Relaxed structures: Fm-3m TaN(100) on Pnma SrZnO2(101)

9 cells of TaN(100) on 2 of SrZnO2(101), with [01-3] along [010]; the film is strained by +2.9% and −5.0% in the plane and +0.8% along its normal. The learned potential PET-MAD placed the film on the substrate, for up to three pairs of terminations. DFT then relaxed up to 6 Å on each side of the interface, with the rest of the substrate held and the rest of the film rigid, and the same atoms of each slab alone.

The interface (54 N, 64 O, 32 Sr, 54 Ta and 32 Zn atoms), relaxed in r2SCAN+rVV10:
236
Lattice="-6.6658 0 0 -3.3329 -12.7135 0 0 0 46.08" pbc="T T F"
Zn -7.5 -5.378 6.628
Zn -4.167 -5.378 6.628
O -5.833 -4.453 7.01
O -2.5 -4.453 7.01
Sr -7.498 -11.981 7.164
Sr -4.165 -11.981 7.164
O -7.501 -7.136 7.19
O -4.168 -7.136 7.19
O -9.165 -10.104 7.506
O -5.832 -10.104 7.506
O -5.833 -0.959 7.529
O -2.5 -0.959 7.529
Zn -7.498 -8.973 7.6
Zn -4.165 -8.973 7.6
Sr -4.167 -2.807 8.158
Sr -0.834 -2.807 8.158
Sr -5.833 -6.665 8.974
Sr -2.5 -6.665 8.974
Zn -5.832 -0.498 9.488
Zn -2.499 -0.498 9.488
O -7.499 -12.152 9.684
O -4.166 -12.152 9.684
O -7.501 -8.464 9.66
O -4.168 -8.464 9.66
O -7.499 -4.969 10.012
O -4.166 -4.969 10.012
O -5.834 -2.299 10.147
O -2.501 -2.299 10.147
Sr -9.166 -10.282 10.248
Sr -5.833 -10.282 10.248
Zn -5.832 -4.217 10.735
Zn -2.499 -4.217 10.735
Zn -7.499 -7.971 11.532
Zn -4.166 -7.971 11.532
O -7.499 -9.902 12.14
O -4.166 -9.902 12.14
Sr -4.166 -1.899 12.058
Sr -0.833 -1.899 12.058
O -5.833 -7.211 12.28
O -2.5 -7.211 12.28
O -5.833 -3.809 12.656
O -2.5 -3.809 12.656
O -5.833 -0.041 12.696
O -2.5 -0.041 12.696
Zn -7.499 -11.703 12.875
Zn -4.166 -11.703 12.875
Sr -7.499 -5.606 13.414
Sr -4.166 -5.606 13.414
Sr -5.833 -9.269 14.039
Sr -2.5 -9.269 14.039
Zn -5.833 -3.172 14.578
Zn -2.5 -3.172 14.578
O -7.499 -11.067 14.797
O -4.166 -11.067 14.797
O -4.166 -2.121 14.756
O -0.833 -2.121 14.756
O -7.499 -7.665 15.172
O -4.166 -7.665 15.172
O -5.833 -4.974 15.312
O -2.5 -4.974 15.312
Sr -5.833 -0.263 15.394
Sr -2.5 -0.263 15.394
Zn -5.833 -6.905 15.921
Zn -2.5 -6.905 15.921
Zn -7.499 -10.608 16.687
Zn -4.166 -10.608 16.687
Sr -7.499 -4.537 17.214
Sr -4.166 -4.537 17.214
O -7.499 -12.539 17.296
O -4.166 -12.539 17.296
O -9.165 -9.849 17.436
O -5.833 -9.849 17.436
O -5.833 -6.447 17.812
O -2.5 -6.447 17.812
O -5.833 -2.679 17.852
O -2.5 -2.679 17.852
Zn -4.166 -1.628 18.03
Zn -0.833 -1.628 18.03
Sr -7.499 -8.244 18.57
Sr -4.166 -8.244 18.57
Sr -9.165 -11.907 19.194
Sr -5.833 -11.907 19.194
Zn -5.833 -5.81 19.734
Zn -2.5 -5.81 19.734
O -7.499 -4.759 19.912
O -4.166 -4.759 19.912
O -4.166 -0.991 19.952
O -0.833 -0.991 19.952
O -7.499 -10.303 20.328
O -4.166 -10.303 20.328
O -5.833 -7.612 20.468
O -2.5 -7.612 20.468
Sr -5.833 -2.901 20.55
Sr -2.5 -2.901 20.55
Zn -5.819 -9.548 21.085
Zn -2.512 -9.544 21.074
Zn -4.181 -0.55 21.862
Zn -0.817 -0.518 21.864
Sr -7.498 -7.221 22.324
Sr -4.188 -7.254 22.353
O -4.18 -2.457 22.398
O -0.838 -2.44 22.403
O -9.159 -12.472 22.666
O -5.821 -12.52 22.698
O -5.849 -5.368 22.727
O -2.505 -5.347 22.785
O -5.821 -9.16 23.013
O -2.515 -9.139 22.999
Zn -7.477 -4.285 22.984
Zn -4.209 -4.312 22.965
Sr -7.457 -10.821 23.581
Sr -4.143 -10.851 23.863
Sr -2.572 -2.079 24.248
Sr -5.885 -1.942 24.522
Zn -2.515 -8.349 24.919
O -7.495 -7.326 24.938
O -7.506 -3.753 24.897
O -4.203 -3.819 24.871
O -4.271 -7.497 25.037
Zn -5.964 -8.594 25.172
Sr -5.823 -5.517 25.322
Sr -2.468 -5.425 25.334
O -4.102 -0.601 25.692
O -3.803 -12.652 25.776
O -6.026 -10.514 25.763
O -8.867 -9.938 25.911
Zn -5.711 -12.427 26.044
Zn -8.661 -11.842 26.082
N -2.648 -7.255 27.733
N -6.421 -1.884 27.732
N -6.643 -8.641 27.79
N -7.856 -4.655 27.799
N -3.752 -3.24 27.813
N -5.266 -5.95 27.851
N -8.202 -11.651 28.048
N -4.101 -10.243 28.015
Ta -8.78 -9.427 28.01
N -2.382 -0.384 27.98
Ta -6.19 -10.657 28.097
Ta -4.386 -1.216 28.117
Ta -3.66 -12.524 28.151
Ta -4.586 -8.01 28.191
Ta -7.328 -6.719 28.241
Ta -1.709 -2.606 28.226
Ta -3.254 -5.237 28.349
Ta -5.808 -3.846 28.28
Ta -8.248 -11.67 30.141
Ta -6.769 -8.903 30.122
Ta -2.67 -7.458 30.142
Ta -6.359 -1.687 30.147
Ta -2.207 -0.319 30.135
Ta -4.258 -10.284 30.153
Ta -5.304 -6.002 30.195
Ta -7.84 -4.631 30.203
Ta -3.779 -3.138 30.186
N -8.846 -9.573 30.345
N -4.27 -1.009 30.336
N -3.56 -12.301 30.444
N -6.257 -11.01 30.407
N -4.739 -8.147 30.36
N -7.309 -6.769 30.378
N -3.242 -5.301 30.442
N -5.817 -3.835 30.407
N -1.719 -2.448 30.375
N -6.743 -8.79 32.341
N -2.671 -7.369 32.339
N -6.341 -1.694 32.341
N -8.218 -11.593 32.393
N -4.155 -10.188 32.391
N -5.262 -5.95 32.384
N -7.839 -4.536 32.383
N -3.756 -3.113 32.377
N -2.278 -0.291 32.369
Ta -3.58 -12.289 32.697
Ta -6.188 -10.881 32.692
Ta -8.78 -9.468 32.672
Ta -4.694 -8.062 32.68
Ta -7.297 -6.658 32.685
Ta -3.22 -5.233 32.684
Ta -5.804 -3.805 32.683
Ta -1.711 -2.404 32.676
Ta -4.306 -0.99 32.684
Ta -8.38 -11.978 34.651
Ta -4.306 -10.565 34.651
Ta -6.899 -9.152 34.651
Ta -2.825 -7.74 34.651
Ta -5.418 -6.327 34.651
Ta -1.344 -4.915 34.651
Ta -3.936 -3.502 34.651
Ta -6.529 -2.089 34.651
Ta -2.455 -0.677 34.651
N -3.753 -12.69 34.865
N -6.345 -11.277 34.865
N -8.938 -9.865 34.865
N -4.864 -8.452 34.865
N -7.456 -7.04 34.865
N -3.383 -5.627 34.865
N -5.975 -4.214 34.865
N -1.901 -2.802 34.865
N -4.494 -1.389 34.865
N -8.361 -11.923 36.87
N -4.288 -10.511 36.87
N -6.88 -9.098 36.87
N -2.807 -7.686 36.87
N -5.399 -6.273 36.87
N -1.325 -4.86 36.87
N -3.917 -3.448 36.87
N -6.51 -2.035 36.87
N -2.436 -0.622 36.87
Ta -3.734 -12.636 37.124
Ta -6.327 -11.223 37.124
Ta -8.919 -9.811 37.124
Ta -4.845 -8.398 37.124
Ta -7.438 -6.986 37.124
Ta -3.364 -5.573 37.124
Ta -5.956 -4.16 37.124
Ta -1.883 -2.748 37.124
Ta -4.475 -1.335 37.124
Ta -8.4 -12.013 39.057
Ta -4.327 -10.6 39.057
Ta -6.919 -9.187 39.057
Ta -2.845 -7.775 39.057
Ta -5.437 -6.362 39.057
Ta -1.364 -4.949 39.057
Ta -3.956 -3.537 39.057
Ta -6.548 -2.124 39.057
Ta -2.475 -0.712 39.057
N -6.362 -11.305 39.418
N -8.955 -9.892 39.418
N -4.881 -8.479 39.418
N -7.473 -7.067 39.418
N -3.4 -5.654 39.418
N -5.992 -4.241 39.418
N -1.918 -2.829 39.418
N -4.511 -1.416 39.418
N -0.437 -0.004 39.418

The strained slab of Fm-3m TaN(100) alone (54 N and 54 Ta atoms), relaxed in r2SCAN+rVV10:
108
Lattice="-6.6658 0 0 -3.3329 -12.7135 0 0 0 25.6" pbc="T T F"
N -8.22 -11.395 7.003
N -4.147 -9.99 6.997
N -6.74 -8.575 7.001
N -2.665 -7.157 7.002
N -5.258 -5.752 6.998
N -1.185 -4.338 7.002
N -3.776 -2.919 7.002
N -6.369 -1.514 6.997
N -2.296 -0.099 7.002
Ta -3.591 -12.109 7.404
Ta -6.185 -10.695 7.402
Ta -8.784 -9.279 7.403
Ta -4.702 -7.872 7.403
Ta -7.295 -6.458 7.402
Ta -3.229 -5.041 7.403
Ta -5.813 -3.633 7.404
Ta -1.74 -2.22 7.402
Ta -4.34 -0.804 7.403
Ta -8.204 -11.451 9.34
Ta -4.162 -10.01 9.335
Ta -6.749 -8.602 9.343
Ta -2.647 -7.213 9.34
Ta -5.271 -5.771 9.335
Ta -1.196 -4.365 9.343
Ta -3.76 -2.975 9.34
Ta -6.381 -1.533 9.335
Ta -2.304 -0.126 9.343
N -3.591 -12.12 9.563
N -6.185 -10.715 9.564
N -8.782 -9.338 9.562
N -4.702 -7.882 9.562
N -7.294 -6.476 9.564
N -3.227 -5.099 9.563
N -5.815 -3.646 9.562
N -1.74 -2.239 9.563
N -4.336 -0.861 9.563
N -8.193 -11.361 11.543
N -4.122 -9.946 11.541
N -6.714 -8.534 11.544
N -2.638 -7.123 11.543
N -5.233 -5.708 11.541
N -1.159 -4.296 11.544
N -3.749 -2.885 11.543
N -6.344 -1.47 11.541
N -2.269 -0.059 11.544
Ta -3.564 -12.054 11.858
Ta -6.156 -10.642 11.861
Ta -8.751 -9.23 11.857
Ta -4.675 -7.816 11.857
Ta -7.267 -6.404 11.861
Ta -3.196 -4.992 11.858
Ta -5.786 -3.578 11.857
Ta -1.712 -2.166 11.861
Ta -4.307 -0.754 11.858
Ta -8.354 -11.753 13.822
Ta -4.28 -10.34 13.822
Ta -6.872 -8.928 13.822
Ta -2.799 -7.515 13.822
Ta -5.391 -6.103 13.822
Ta -1.317 -4.69 13.822
Ta -3.91 -3.277 13.822
Ta -6.502 -1.865 13.822
Ta -2.429 -0.452 13.822
N -3.727 -12.465 14.037
N -6.319 -11.053 14.037
N -8.911 -9.64 14.037
N -4.838 -8.227 14.037
N -7.43 -6.815 14.037
N -3.356 -5.402 14.037
N -5.949 -3.99 14.037
N -1.875 -2.577 14.037
N -4.467 -1.165 14.037
N -8.335 -11.699 16.042
N -4.261 -10.286 16.042
N -6.854 -8.873 16.042
N -2.78 -7.461 16.042
N -5.372 -6.048 16.042
N -1.299 -4.636 16.042
N -3.891 -3.223 16.042
N -6.483 -1.81 16.042
N -2.41 -0.398 16.042
Ta -3.708 -12.411 16.296
Ta -6.3 -10.999 16.296
Ta -8.893 -9.586 16.296
Ta -4.819 -8.174 16.296
Ta -7.411 -6.761 16.296
Ta -3.338 -5.348 16.296
Ta -5.93 -3.936 16.296
Ta -1.856 -2.523 16.296
Ta -4.449 -1.11 16.296
Ta -8.374 -11.788 18.228
Ta -4.3 -10.375 18.228
Ta -6.892 -8.963 18.228
Ta -2.819 -7.55 18.228
Ta -5.411 -6.137 18.228
Ta -1.337 -4.725 18.228
Ta -3.93 -3.312 18.228
Ta -6.522 -1.9 18.228
Ta -2.448 -0.487 18.228
N -3.744 -12.492 18.59
N -6.336 -11.08 18.59
N -8.928 -9.667 18.59
N -4.855 -8.255 18.59
N -7.447 -6.842 18.59
N -3.373 -5.429 18.59
N -5.966 -4.017 18.59
N -1.892 -2.604 18.59
N -4.484 -1.192 18.59

The interface (54 N, 64 O, 32 Sr, 54 Ta and 32 Zn atoms), relaxed in r2SCAN+rVV10:
236
Lattice="-6.6658 0 0 -3.3329 -12.7135 0 0 0 46.08" pbc="T T F"
Sr -5.832 -4.034 6.508
Sr -2.499 -4.034 6.508
Zn -9.164 -10.532 6.657
Zn -5.831 -10.532 6.657
O -7.498 -9.488 6.681
O -4.165 -9.488 6.681
O -7.5 -5.764 6.717
O -4.167 -5.764 6.717
O -4.167 -2.413 7.241
O -0.834 -2.413 7.241
Sr -5.833 -7.651 7.258
Sr -2.5 -7.651 7.258
O -9.168 -12.218 7.364
O -5.835 -12.218 7.364
Zn -5.834 -1.371 7.657
Zn -2.501 -1.371 7.657
Zn -7.499 -5.418 8.66
Zn -4.167 -5.418 8.66
Sr -7.5 -11.968 9.151
Sr -4.167 -11.968 9.151
O -7.502 -7.275 9.204
O -4.169 -7.275 9.204
O -5.833 -4.584 9.243
O -2.5 -4.584 9.243
O -5.834 -1.155 9.694
O -2.501 -1.155 9.694
O -9.165 -10.067 9.779
O -5.832 -10.067 9.779
Zn -7.498 -9.071 9.915
Zn -4.165 -9.071 9.915
Sr -4.167 -2.894 10.366
Sr -0.834 -2.894 10.366
Sr -5.833 -6.657 11.12
Sr -2.5 -6.657 11.12
Zn -5.833 -0.535 11.618
Zn -2.5 -0.535 11.618
O -7.499 -12.197 11.796
O -4.166 -12.197 11.796
O -7.499 -8.429 11.836
O -4.166 -8.429 11.836
O -7.499 -5.027 12.212
O -4.166 -5.027 12.212
Sr -9.165 -10.338 12.434
Sr -5.833 -10.338 12.434
O -5.833 -2.336 12.352
O -2.5 -2.336 12.352
Zn -5.833 -4.267 12.961
Zn -2.5 -4.267 12.961
Zn -7.499 -7.971 13.727
Zn -4.166 -7.971 13.727
O -7.499 -9.902 14.336
O -4.166 -9.902 14.336
Sr -4.166 -1.899 14.254
Sr -0.833 -1.899 14.254
O -5.833 -7.211 14.476
O -2.5 -7.211 14.476
O -5.833 -3.809 14.851
O -2.5 -3.809 14.851
O -5.833 -0.041 14.891
O -2.5 -0.041 14.891
Zn -7.499 -11.703 15.07
Zn -4.166 -11.703 15.07
Sr -7.499 -5.606 15.609
Sr -4.166 -5.606 15.609
Sr -5.833 -9.269 16.234
Sr -2.5 -9.269 16.234
Zn -5.833 -3.172 16.773
Zn -2.5 -3.172 16.773
O -7.499 -11.067 16.992
O -4.166 -11.067 16.992
O -4.166 -2.121 16.952
O -0.833 -2.121 16.952
O -7.499 -7.665 17.368
O -4.166 -7.665 17.368
O -5.833 -4.974 17.508
O -2.5 -4.974 17.508
Sr -5.833 -0.263 17.59
Sr -2.5 -0.263 17.59
Zn -5.833 -6.905 18.116
Zn -2.5 -6.905 18.116
Zn -7.499 -10.608 18.883
Zn -4.166 -10.608 18.883
Sr -7.499 -4.537 19.409
Sr -4.166 -4.537 19.409
O -7.499 -12.539 19.491
O -4.166 -12.539 19.491
O -9.165 -9.849 19.631
O -5.833 -9.849 19.631
O -5.833 -6.447 20.007
O -2.5 -6.447 20.007
O -5.833 -2.679 20.047
O -2.5 -2.679 20.047
Zn -4.166 -1.628 20.225
Zn -0.833 -1.628 20.225
Sr -7.509 -8.235 20.725
Sr -4.175 -8.234 20.72
Sr -9.165 -11.957 21.465
Sr -5.828 -11.972 21.492
Zn -5.829 -5.79 21.891
Zn -2.514 -5.784 21.879
O -7.505 -4.778 22.07
O -4.168 -4.755 22.061
O -0.821 -1.056 22.166
O -4.157 -1.048 22.152
O -4.176 -10.25 22.482
O -7.525 -10.231 22.508
Sr -5.804 -2.91 22.631
O -5.894 -7.499 22.742
O -2.607 -7.515 22.69
Sr -2.438 -2.93 22.751
Zn -5.838 -9.421 23.145
Zn -2.537 -9.413 23.156
Zn -4.146 -0.765 24.14
Zn -0.808 -0.783 24.186
O -5.813 -12.475 24.492
O -4.145 -2.683 24.527
O -9.143 -12.477 24.569
Sr -7.653 -7.192 24.61
Sr -4.277 -7.201 24.743
O -7.335 -2.67 24.655
O -5.823 -9.137 25.043
O -2.526 -9.055 25.078
Sr -7.483 -10.843 25.311
Sr -4.14 -10.825 25.365
Zn -5.979 -3.141 25.83
Zn -3.554 -3.696 26.008
O -2.558 -5.391 26.094
O -6.124 -6.419 26.205
N -8.496 -7.462 27.912
N -1.421 -0.139 27.887
N -7.381 -11.486 27.955
N -3.321 -10.162 28.028
Ta -6.431 -6.647 27.991
Ta -2.297 -5.396 28.029
N -2.901 -3.059 28.106
N -5.462 -1.536 28.106
N -5.848 -8.729 28.171
N -4.419 -5.888 28.339
N -7.073 -4.498 28.256
Ta -9.408 -12.239 28.436
Ta -5.054 -3.709 28.35
Ta -0.891 -2.194 28.379
Ta -3.43 -0.829 28.414
Ta -5.363 -10.874 28.512
Ta -7.92 -9.394 28.476
Ta -3.813 -8.069 28.482
Ta -8.467 -7.29 30.308
Ta -3.029 -3.148 30.305
Ta -7.388 -11.569 30.384
Ta -3.338 -10.134 30.405
Ta -5.886 -8.796 30.433
Ta -4.403 -5.884 30.432
Ta -6.968 -4.53 30.391
Ta -5.557 -1.794 30.373
Ta -1.445 -0.312 30.373
N -6.406 -6.621 30.528
N -2.349 -5.178 30.501
N -9.411 -12.304 30.555
N -7.944 -9.443 30.623
N -3.85 -7.992 30.621
N -0.976 -2.463 30.57
N -3.53 -0.999 30.57
N -5.341 -10.916 30.65
N -4.988 -3.839 30.711
N -8.458 -7.269 32.541
N -7.369 -11.52 32.572
N -3.285 -10.108 32.592
N -5.861 -8.684 32.624
N -4.386 -5.856 32.643
N -6.984 -4.45 32.607
N -2.925 -3.054 32.558
N -5.53 -1.631 32.576
N -1.441 -0.232 32.558
Ta -9.399 -12.219 32.892
Ta -5.329 -10.812 32.894
Ta -7.919 -9.376 32.9
Ta -3.813 -7.976 32.903
Ta -6.431 -6.572 32.87
Ta -2.351 -5.149 32.885
Ta -4.946 -3.717 32.921
Ta -0.899 -2.328 32.895
Ta -3.478 -0.918 32.884
Ta -7.517 -11.893 34.865
Ta -3.443 -10.48 34.865
Ta -6.036 -9.068 34.865
Ta -8.628 -7.655 34.865
Ta -4.554 -6.243 34.865
Ta -7.147 -4.83 34.865
Ta -3.073 -3.417 34.865
Ta -5.665 -2.005 34.865
Ta -1.592 -0.592 34.865
N -9.556 -12.605 35.079
N -5.482 -11.193 35.079
N -8.075 -9.78 35.079
N -4.001 -8.368 35.079
N -6.593 -6.955 35.079
N -2.52 -5.542 35.079
N -5.112 -4.13 35.079
N -1.038 -2.717 35.079
N -3.631 -1.304 35.079
N -7.498 -11.839 37.085
N -3.425 -10.426 37.085
N -6.017 -9.014 37.085
N -8.609 -7.601 37.085
N -4.535 -6.188 37.085
N -7.128 -4.776 37.085
N -3.054 -3.363 37.085
N -5.647 -1.95 37.085
N -1.573 -0.538 37.085
Ta -9.537 -12.551 37.338
Ta -5.463 -11.139 37.338
Ta -8.056 -9.726 37.338
Ta -3.982 -8.314 37.338
Ta -6.574 -6.901 37.338
Ta -2.501 -5.488 37.338
Ta -5.093 -4.076 37.338
Ta -1.02 -2.663 37.338
Ta -3.612 -1.251 37.338
Ta -7.537 -11.928 39.271
Ta -3.463 -10.515 39.271
Ta -6.056 -9.103 39.271
Ta -8.648 -7.69 39.271
Ta -4.574 -6.277 39.271
Ta -7.166 -4.865 39.271
Ta -3.093 -3.452 39.271
Ta -5.685 -2.04 39.271
Ta -1.612 -0.627 39.271
N -9.573 -12.633 39.632
N -5.499 -11.22 39.632
N -8.091 -9.807 39.632
N -4.018 -8.395 39.632
N -6.61 -6.982 39.632
N -2.537 -5.569 39.632
N -5.129 -4.157 39.632
N -1.055 -2.744 39.632
N -3.648 -1.332 39.632
